Relaxed structures from a DFT study of interstitial F next to interstitial H in Ge (Fd-3m)

They can include metastable forms and reference structures, such as a clean host or a free molecule. Learned potentials proposed many of the starting structures, and made any amorphous part.

A periodic cell (FGe256H), relaxed in HSE06:
258
Lattice="-11.372 11.372 11.372 11.372 -11.372 11.372 11.372 11.372 -11.372" pbc="T T T"
Ge 9.941 9.951 -7.115
Ge 8.525 5.687 -5.689
Ge 5.685 8.527 -5.684
Ge 11.361 8.535 -5.694
Ge 8.526 11.374 -5.687
Ge 5.683 14.212 -5.683
Ge 7.108 4.269 -4.26
Ge 12.786 4.272 -4.257
Ge 4.265 7.108 -4.262
Ge 9.944 7.109 -4.271
Ge 7.105 9.951 -4.265
Ge 4.263 12.791 -4.262
Ge 2.845 2.843 -2.84
Ge 8.525 2.84 -2.841
Ge 5.686 5.687 -2.842
Ge 11.352 5.691 -2.837
Ge 2.843 8.528 -2.842
Ge 8.527 8.53 -2.845
Ge 5.684 11.371 -2.843
Ge 2.843 14.216 -2.843
Ge 7.104 1.419 -1.421
Ge 4.265 4.266 -1.421
Ge 9.944 4.257 -1.419
Ge 1.423 7.109 -1.419
Ge 7.109 7.104 -1.425
Ge 12.757 7.114 -1.414
Ge 4.264 9.949 -1.422
Ge 9.942 9.958 -1.424
Ge 1.424 12.797 -1.421
Ge 7.103 12.796 -1.423
Ge 4.263 15.638 -1.423
Ge 1.422 18.478 -1.422
Ge 15.559 4.192 -1.345
Ge 2.845 -0.002 0.001
Ge 14.213 -0.002 0.001
Ge 0.004 2.838 0.001
Ge 5.685 2.844 -0.001
Ge 11.361 2.835 0.007
Ge 17.066 2.822 0.013
Ge 2.843 5.686 0
Ge 8.527 5.684 0.002
Ge 0.001 8.53 0.001
Ge 5.684 8.52 -0.008
Ge 11.35 8.534 0.005
Ge 2.841 11.37 -0.003
Ge 8.523 11.374 -0.005
Ge 0.004 14.22 0
Ge 5.682 14.215 -0.003
Ge 2.843 17.058 -0.001
Ge 0 19.898 0.001
Ge 14.153 5.678 0.061
Ge 1.419 -1.421 1.421
Ge 7.103 -1.424 1.421
Ge 12.791 -1.423 1.423
Ge 18.475 -1.422 1.42
Ge 4.263 1.425 1.418
Ge 9.941 1.413 1.423
Ge 15.633 1.411 1.432
Ge 1.421 4.267 1.42
Ge 7.105 4.263 1.423
Ge -1.413 7.109 1.432
Ge 4.264 7.106 1.42
Ge 9.942 7.105 1.429
Ge 7.109 9.935 1.407
Ge 1.422 9.951 1.423
Ge -1.415 12.801 1.423
Ge 4.263 12.79 1.417
Ge 1.422 15.639 1.421
Ge 12.753 4.246 1.462
Ge 2.841 -2.842 2.841
Ge 14.217 -2.843 2.842
Ge -0.003 0.001 2.842
Ge 5.684 0.006 2.838
Ge 11.369 -0.002 2.845
Ge 17.056 -0.006 2.85
Ge 2.842 2.848 2.838
Ge 8.526 2.841 2.845
Ge 0.004 5.686 2.85
Ge 5.684 5.686 2.842
Ge 2.841 8.526 2.842
Ge 8.523 8.524 2.845
Ge 5.682 11.345 2.817
Ge 0 11.373 2.845
Ge -2.843 14.217 2.845
Ge 2.841 14.21 2.839
Ge -0.007 17.058 2.838
Ge 14.207 2.835 2.853
Ge 11.348 5.682 2.866
Ge -2.836 8.535 2.853
Ge 7.117 12.75 4.222
Ge 18.476 -4.264 4.262
Ge 4.261 -1.411 4.255
Ge 9.947 -1.421 4.267
Ge 15.635 -1.426 4.269
Ge 1.419 1.429 4.257
Ge 7.105 1.421 4.266
Ge 12.791 1.413 4.273
Ge 18.477 1.422 4.265
Ge -1.424 4.266 4.265
Ge 4.263 4.266 4.262
Ge 9.934 4.262 4.28
Ge 15.633 4.257 4.271
Ge -4.259 7.11 4.271
Ge 1.424 7.107 4.269
Ge 7.103 7.105 4.267
Ge 12.785 7.105 4.272
Ge 4.263 9.945 4.261
Ge 9.955 9.942 4.259
Ge -1.415 9.951 4.273
Ge -4.264 12.809 4.28
Ge 1.42 12.795 4.267
Ge -1.423 15.638 4.266
Ge 4.266 15.634 4.251
Ge 1.41 18.481 4.255
Ge 5.676 14.15 5.621
Ge 14.217 -5.684 5.686
Ge 5.694 -2.83 5.665
Ge 11.376 -2.842 5.681
Ge 2.835 0.01 5.678
Ge 8.525 -0.001 5.69
Ge 14.214 -0.005 5.691
Ge -0.003 2.845 5.685
Ge 5.683 2.846 5.683
Ge 11.369 2.841 5.689
Ge -2.841 5.687 5.689
Ge 2.843 5.685 5.688
Ge 8.518 5.685 5.696
Ge 14.212 5.684 5.687
Ge -5.685 8.53 5.687
Ge 0.004 8.529 5.691
Ge 5.682 8.525 5.686
Ge 11.369 8.524 5.691
Ge -2.843 11.374 5.689
Ge 2.841 11.367 5.681
Ge 8.534 11.358 5.68
Ge -5.687 14.224 5.696
Ge 0 14.218 5.69
Ge 2.829 17.048 5.665
Ge 4.187 -4.188 7.035
Ge 9.963 -4.268 7.106
Ge 1.381 -1.382 7.089
Ge 7.099 -1.415 7.115
Ge 12.793 -1.424 7.111
Ge -1.438 1.437 7.106
Ge 4.261 1.427 7.101
Ge 9.949 1.421 7.109
Ge -4.27 4.269 7.106
Ge 1.42 4.265 7.107
Ge 7.102 4.263 7.112
Ge 12.792 4.263 7.109
Ge -7.105 7.104 7.105
Ge -1.42 7.108 7.11
Ge 4.263 7.106 7.11
Ge 9.947 7.105 7.111
Ge 1.422 9.95 7.111
Ge 7.11 9.943 7.105
Ge -4.265 9.951 7.109
Ge -7.106 12.796 7.111
Ge -1.423 12.794 7.109
Ge 4.266 12.779 7.106
H 6.41 -6.412 7.805
Ge 11.382 -5.689 8.527
Ge 2.781 -2.782 8.521
Ge 8.549 -2.83 8.52
Ge -0.024 0.022 8.525
Ge 5.68 0.018 8.535
Ge 11.376 0.006 8.53
Ge 2.84 2.844 8.527
Ge 8.531 2.846 8.531
Ge -2.854 2.852 8.529
Ge -5.688 5.687 8.528
Ge 0 5.686 8.529
Ge 5.684 5.685 8.53
Ge 11.372 5.686 8.53
Ge -8.521 8.52 8.53
Ge -2.845 8.527 8.529
Ge 2.842 8.528 8.53
Ge 8.528 8.525 8.532
Ge -5.687 11.371 8.53
Ge -0.007 11.366 8.53
Ge 5.687 11.36 8.527
Ge 2.829 14.194 8.52
Ge 5.332 -5.334 8.882
Ge 9.963 -7.11 9.948
Ge 1.413 1.428 9.948
Ge -1.425 4.268 9.949
Ge 4.267 4.262 9.947
Ge -4.268 7.108 9.949
Ge 1.422 7.107 9.95
Ge 7.108 12.779 9.948
F 4.249 -4.251 9.965
Ge 7.179 -4.188 10.027
Ge 4.256 -1.387 9.958
Ge 9.959 -1.411 9.953
Ge 7.113 1.427 9.953
Ge 9.952 4.267 9.951
Ge 7.104 7.106 9.951
Ge -7.108 9.949 9.95
Ge -1.427 9.946 9.951
Ge 4.261 9.947 9.953
Ge 9.953 9.945 9.951
Ge -9.946 12.79 9.951
Ge 1.41 12.783 9.953
Ge 8.549 -5.696 11.385
Ge 5.693 -2.782 11.433
Ge 2.837 0.021 11.377
Ge 8.536 0.01 11.379
Ge -0.003 2.848 11.367
Ge 5.687 2.844 11.374
Ge -2.844 5.688 11.369
Ge 2.851 5.686 11.364
Ge 8.527 5.685 11.371
Ge -5.687 8.528 11.371
Ge 0 8.529 11.369
Ge 5.685 8.528 11.372
Ge -2.849 11.367 11.372
Ge 8.533 11.367 11.373
Ge 9.947 -9.949 12.794
Ge 7.099 -7.1 12.801
Ge 4.256 -4.258 12.829
Ge 1.423 -1.425 12.791
Ge 7.125 -1.382 12.834
Ge -1.417 1.416 12.785
Ge 4.266 1.428 12.801
Ge -4.262 4.261 12.786
Ge 1.436 4.262 12.779
Ge 7.107 4.265 12.794
Ge -7.11 7.109 12.791
Ge -1.419 7.107 12.789
Ge 4.264 7.107 12.792
Ge 9.945 7.107 12.79
Ge 8.525 -8.526 14.214
Ge 5.68 -5.681 14.234
Ge 2.837 -2.838 14.236
Ge 0.003 -0.005 14.211
Ge 5.689 0.022 14.238
Ge -2.838 2.836 14.201
Ge 2.847 2.848 14.217
Ge -5.685 5.683 14.204
Ge 0.025 5.688 14.189
Ge 5.685 5.686 14.214
Ge -2.839 8.53 14.211
Ge 8.523 8.529 14.21
Ge 4.266 -1.414 15.644
Ge 1.429 1.416 15.631
Ge -1.38 4.254 15.594
Ge 4.266 4.268 15.639
Ge -4.264 7.104 15.623
Ge 1.426 7.107 15.633
Ge -2.779 5.695 16.993
Ge 2.847 0.002 17.063
Ge 0.013 2.836 17.052
Ge -4.062 4.06 18.276
Ge 1.436 -1.437 18.477
Ge -1.38 1.378 18.469
Ge 1.428 4.261 18.477
Ge 0.025 -0.027 19.904
Ge -2.779 2.778 19.91

A periodic cell (FGe256H), relaxed in r2SCAN:
258
Lattice="-11.3521 11.3521 11.3521 11.3521 -11.3521 11.3521 11.3521 11.3521 -11.3521" pbc="T T T"
Ge 9.924 9.934 -7.103
Ge 7.093 12.772 -7.095
Ge 8.51 5.678 -5.679
Ge 5.676 8.512 -5.674
Ge 11.341 8.521 -5.684
Ge 8.511 11.354 -5.678
Ge 5.674 14.187 -5.673
Ge 7.096 4.262 -4.252
Ge 4.258 7.095 -4.255
Ge 9.927 7.097 -4.264
Ge 7.094 9.934 -4.258
Ge 4.256 12.769 -4.255
Ge 12.765 4.264 -4.249
Ge 2.841 2.838 -2.835
Ge 8.51 2.835 -2.836
Ge 5.677 5.677 -2.837
Ge 11.333 5.681 -2.833
Ge 2.839 8.513 -2.837
Ge 8.513 8.516 -2.84
Ge 5.675 11.351 -2.838
Ge 2.839 14.191 -2.838
Ge 7.092 1.416 -1.418
Ge 9.927 4.25 -1.417
Ge 4.258 4.259 -1.419
Ge 1.422 7.097 -1.417
Ge 7.097 7.092 -1.422
Ge 12.735 7.102 -1.412
Ge 4.257 9.932 -1.42
Ge 9.926 9.941 -1.422
Ge 1.422 12.775 -1.419
Ge 7.091 12.774 -1.421
Ge 4.256 15.611 -1.42
Ge 1.42 18.446 -1.42
Ge 15.534 4.184 -1.344
Ge 2.84 -0.002 0.001
Ge 14.188 -0.002 0.001
Ge 0.004 2.833 0.002
Ge 5.676 2.839 -0.002
Ge 11.341 2.829 0.007
Ge 17.037 2.816 0.013
Ge 2.839 5.676 -0.001
Ge 8.513 5.674 0.002
Ge 0.001 8.515 0.001
Ge 5.675 8.505 -0.008
Ge 11.331 8.519 0.005
Ge 2.837 11.35 -0.003
Ge 8.509 11.354 -0.005
Ge 0.005 14.195 0
Ge 5.673 14.19 -0.003
Ge 2.838 17.028 -0.001
Ge 0.001 19.863 0.001
Ge 14.129 5.666 0.061
Ge 1.417 -1.418 1.418
Ge 12.769 -1.42 1.421
Ge -1.422 1.421 1.42
Ge 4.256 1.423 1.415
Ge 9.924 1.411 1.42
Ge 15.606 1.409 1.43
Ge 1.419 4.26 1.417
Ge 7.094 4.256 1.42
Ge -1.409 7.097 1.43
Ge 4.257 7.094 1.418
Ge 9.926 7.092 1.427
Ge 1.42 9.934 1.421
Ge 7.097 9.918 1.404
Ge -1.411 12.779 1.42
Ge 4.256 12.768 1.414
Ge 1.42 15.613 1.419
Ge 12.73 4.237 1.459
Ge 2.836 -2.837 2.836
Ge 14.193 -2.837 2.837
Ge -0.002 0.002 2.837
Ge 5.675 0.007 2.833
Ge 11.35 -0.001 2.84
Ge 17.027 -0.006 2.845
Ge 2.837 2.843 2.833
Ge 8.511 2.836 2.84
Ge 14.183 2.829 2.848
Ge 0.005 5.677 2.845
Ge 5.675 5.676 2.837
Ge -2.83 8.521 2.848
Ge 2.837 8.511 2.837
Ge 8.509 8.509 2.84
Ge 5.673 11.326 2.812
Ge 0.001 11.354 2.84
Ge -2.837 14.192 2.84
Ge 2.836 14.185 2.833
Ge -0.007 17.029 2.833
Ge 11.329 5.672 2.861
Ge 4.254 -1.408 4.247
Ge 1.418 1.427 4.249
Ge 7.104 12.729 4.215
Ge 4.259 15.607 4.243
Ge 1.408 18.449 4.247
Ge 18.444 -4.257 4.255
Ge 9.931 -1.419 4.259
Ge 15.609 -1.423 4.262
Ge 7.093 1.419 4.258
Ge 12.77 1.411 4.266
Ge 15.606 4.25 4.263
Ge -1.42 4.259 4.257
Ge 4.256 4.259 4.255
Ge 9.917 4.255 4.273
Ge -4.251 7.097 4.263
Ge 1.422 7.095 4.262
Ge 7.091 7.093 4.26
Ge 12.763 7.092 4.264
Ge -1.411 9.934 4.266
Ge 4.256 9.928 4.254
Ge 9.938 9.925 4.252
Ge -4.256 12.787 4.273
Ge 1.418 12.773 4.259
Ge -1.419 15.611 4.258
Ge 5.665 14.126 5.612
Ge 14.193 -5.673 5.676
Ge 5.685 -2.825 5.655
Ge 11.356 -2.837 5.671
Ge 2.831 0.01 5.668
Ge 8.51 -0.001 5.68
Ge 14.189 -0.005 5.681
Ge -0.003 2.84 5.675
Ge 5.674 2.841 5.673
Ge 11.35 2.836 5.678
Ge -2.835 5.678 5.679
Ge 2.839 5.675 5.678
Ge 8.504 5.675 5.686
Ge 14.188 5.674 5.677
Ge -5.674 8.516 5.677
Ge 0.005 8.514 5.681
Ge 5.673 8.511 5.676
Ge 11.35 8.509 5.681
Ge 2.836 11.347 5.671
Ge 8.52 11.338 5.67
Ge -2.837 11.354 5.678
Ge -5.676 14.2 5.686
Ge 0.001 14.194 5.68
Ge 2.825 17.019 5.655
Ge 4.182 -4.182 7.022
Ge 9.947 -4.26 7.094
Ge 1.378 -1.379 7.076
Ge 7.087 -1.413 7.103
Ge 12.771 -1.421 7.099
Ge -1.435 1.435 7.093
Ge 4.254 1.425 7.088
Ge 9.932 1.419 7.097
Ge -4.262 4.262 7.094
Ge 1.418 4.258 7.094
Ge 7.09 4.255 7.1
Ge 12.77 4.256 7.096
Ge -7.092 7.092 7.093
Ge -1.417 7.095 7.098
Ge 4.256 7.093 7.097
Ge 9.93 7.093 7.099
Ge -4.256 9.934 7.096
Ge 1.42 9.932 7.099
Ge 7.098 9.925 7.092
Ge -7.093 12.774 7.099
Ge -1.419 12.772 7.097
Ge 4.259 12.757 7.094
H 6.398 -6.396 7.79
Ge 11.363 -5.679 8.512
Ge 2.777 -2.777 8.505
Ge 8.535 -2.825 8.505
Ge -0.023 0.023 8.51
Ge 5.67 0.018 8.519
Ge 11.357 0.007 8.515
Ge -2.848 2.848 8.514
Ge 2.836 2.839 8.512
Ge 8.517 2.841 8.516
Ge -5.678 5.677 8.513
Ge 0.001 5.677 8.514
Ge 5.675 5.675 8.515
Ge 11.353 5.676 8.515
Ge -8.506 8.505 8.515
Ge -2.84 8.512 8.514
Ge 2.838 8.513 8.515
Ge 8.514 8.51 8.517
Ge -0.007 11.346 8.515
Ge 5.678 11.34 8.512
Ge -5.676 11.351 8.515
Ge 2.825 14.169 8.505
Ge 5.333 -5.334 8.857
Ge 9.947 -7.097 9.931
F 4.246 -4.247 9.944
Ge 4.25 -1.384 9.94
Ge 9.943 -1.408 9.935
Ge 1.411 1.426 9.931
Ge 7.102 1.425 9.936
Ge -1.422 4.261 9.931
Ge 4.26 4.254 9.93
Ge 9.935 4.259 9.934
Ge -4.26 7.095 9.932
Ge 1.42 7.094 9.932
Ge 7.093 7.093 9.934
Ge -7.095 9.932 9.932
Ge -1.424 9.929 9.933
Ge 4.255 9.93 9.935
Ge 9.936 9.928 9.934
Ge -9.928 12.768 9.934
Ge 1.408 12.761 9.935
Ge 7.096 12.757 9.931
Ge 7.168 -4.182 10.008
Ge -0.003 2.843 11.347
Ge -2.838 5.679 11.349
Ge 2.846 5.676 11.344
Ge 0.001 8.515 11.349
Ge 8.535 -5.685 11.365
Ge 5.685 -2.777 11.413
Ge 2.833 0.021 11.357
Ge 8.522 0.01 11.359
Ge 5.678 2.839 11.354
Ge 8.512 5.675 11.351
Ge -5.677 8.513 11.351
Ge 5.675 8.513 11.352
Ge -2.844 11.347 11.352
Ge 8.518 11.347 11.354
Ge 7.087 -7.088 12.777
Ge 4.25 -4.25 12.807
Ge 1.422 -1.422 12.768
Ge 7.114 -1.379 12.811
Ge -1.414 1.413 12.763
Ge 4.259 1.426 12.779
Ge -4.254 4.254 12.764
Ge 1.433 4.254 12.756
Ge 7.096 4.258 12.772
Ge -7.098 7.097 12.768
Ge -1.416 7.095 12.766
Ge 4.257 7.094 12.77
Ge 9.928 7.095 12.767
Ge -4.261 9.931 12.771
Ge 7.091 9.932 12.769
Ge 8.51 -8.511 14.189
Ge 5.67 -5.671 14.209
Ge 2.833 -2.833 14.211
Ge 0.004 -0.005 14.186
Ge 5.68 0.022 14.213
Ge -2.832 2.832 14.177
Ge 2.843 2.843 14.192
Ge -5.674 5.674 14.179
Ge 0.026 5.679 14.164
Ge 5.676 5.677 14.189
Ge -2.834 8.515 14.185
Ge 8.508 8.514 14.185
Ge 4.259 -1.412 15.616
Ge 1.427 1.413 15.604
Ge -1.377 4.247 15.567
Ge 4.259 4.261 15.612
Ge -4.256 7.093 15.595
Ge 1.424 7.095 15.606
Ge 2.843 0.002 17.033
Ge 0.013 2.832 17.022
Ge -2.774 5.686 16.964
Ge -4.053 4.052 18.242
Ge 1.433 -1.434 18.445
Ge -1.377 1.377 18.438
Ge 1.426 4.254 18.444
Ge 0.026 -0.026 19.869
Ge -2.774 2.774 19.877
